Relaxed point defects in ZnMnTe2 (R3m)

Each is one defect in a periodic cell, named by the atoms that it adds and removes. Nearby atoms may have rearranged, and its site needn't be the most stable one. Unless it was free, the lattice is the bulk crystal's, which may come from another functional.

One Te vacancy (Mn16Te31Zn16), relaxed in r2SCAN+rVV10:
63
Lattice="8.7359 -7.5032 -0.0008 -8.7359 -7.5032 -0.0008 0 -17.5088 -14.3982" pbc="T T T"
Zn -2.189 -28.794 -14.351
Zn 2.189 -28.794 -14.351
Zn -4.386 -24.983 -14.352
Zn 0 -25.02 -14.379
Zn 4.386 -24.983 -14.352
Zn -2.159 -21.227 -14.333
Zn 2.159 -21.227 -14.333
Zn 0 -17.482 -13.611
Te -4.446 -25.023 -11.691
Te 0 -25.019 -11.719
Te 4.446 -25.023 -11.691
Te -6.675 -21.407 -11.696
Te 6.675 -21.407 -11.696
Te -2.149 -21.09 -11.68
Te 2.149 -21.09 -11.68
Mn -1.791 -18.449 -10.97
Mn 1.791 -18.449 -10.97
Mn 0 -15.673 -11.043
Mn -4.341 -22.459 -10.783
Mn 0 -22.482 -10.757
Mn 4.341 -22.459 -10.783
Mn -6.531 -18.842 -10.792
Mn 6.531 -18.842 -10.792
Te 0 -15.096 -8.253
Te -2.149 -18.731 -8.189
Te 2.149 -18.731 -8.189
Te -6.551 -18.77 -8.064
Te 6.551 -18.77 -8.064
Te -4.374 -15.018 -8.05
Te 4.374 -15.018 -8.05
Te 0 -22.487 -8.024
Zn 0 -12.58 -7.284
Zn -4.341 -19.999 -7.229
Zn 4.341 -19.999 -7.229
Zn 0 -19.945 -7.185
Zn -6.561 -16.254 -7.17
Zn -2.155 -16.259 -7.212
Zn 2.155 -16.259 -7.212
Zn 6.561 -16.254 -7.17
Te -2.179 -16.258 -4.553
Te 2.179 -16.258 -4.553
Te 0 -12.574 -4.604
Te -4.349 -12.515 -4.552
Te 4.349 -12.515 -4.552
Te 0 -19.925 -4.52
Te -2.174 -8.75 -4.521
Te 2.174 -8.75 -4.521
Mn 0 -10.072 -3.576
Mn -2.164 -13.78 -3.476
Mn 2.164 -13.78 -3.476
Mn -4.37 -10.013 -3.543
Mn 4.37 -10.013 -3.543
Mn -2.176 -6.228 -3.55
Mn 2.176 -6.228 -3.55
Mn 0 -17.431 -3.431
Te -4.36 -10.007 -0.809
Te 0 -10.028 -0.841
Te 4.36 -10.007 -0.809
Te -2.188 -6.23 -0.81
Te 2.188 -6.23 -0.81
Te -2.083 -13.824 -0.708
Te 2.083 -13.824 -0.708
Te 0 -2.36 -0.666
